Relaxed surfaces of CaV4O11 (C2/m)

Miller indices refer to the conventional cell with roughly a = 15.8 Å, b = 3.6 Å, c = 10.0 Å, beta = 123.1°. A slab's termination, or an adsorbate's site, needn't be the most stable one. Unless it was free, the lattice is the bulk crystal's, which may come from another functional.

A (100) slab (2 Ca, 22 O and 8 V atoms), relaxed in r2SCAN:
32
Lattice="3.5572 0 0 0 10.0246 0 0 0 30.0521" pbc="T T F"
O 0 9.653 7.646
V 0 9.02 9.085
O 1.779 8.369 9.221
O 0 0.22 10.258
O 0 7.186 10.263
V 1.779 7.228 10.821
O 1.779 2.944 11.387
O 1.779 5.588 11.474
Ca 1.779 0.633 11.678
O 1.779 8.278 12.031
V 1.779 4.135 12.469
O 0 4.07 12.977
O 0 1.124 13.154
O 1.779 2.973 14.199
V 0 2.332 14.314
O 1.779 5.655 14.292
V 1.779 4.946 15.738
O 0 1.624 15.76
O 0 4.305 15.853
O 1.779 6.155 16.898
O 1.779 3.208 17.075
V 0 3.144 17.583
O 0 9.025 18.021
Ca 0 6.646 18.374
O 0 1.69 18.579
O 0 4.334 18.665
V 0 0.051 19.231
O 1.779 0.093 19.789
O 1.779 7.058 19.794
O 0 8.934 20.831
V 1.779 8.284 20.967
O 1.779 7.651 22.406
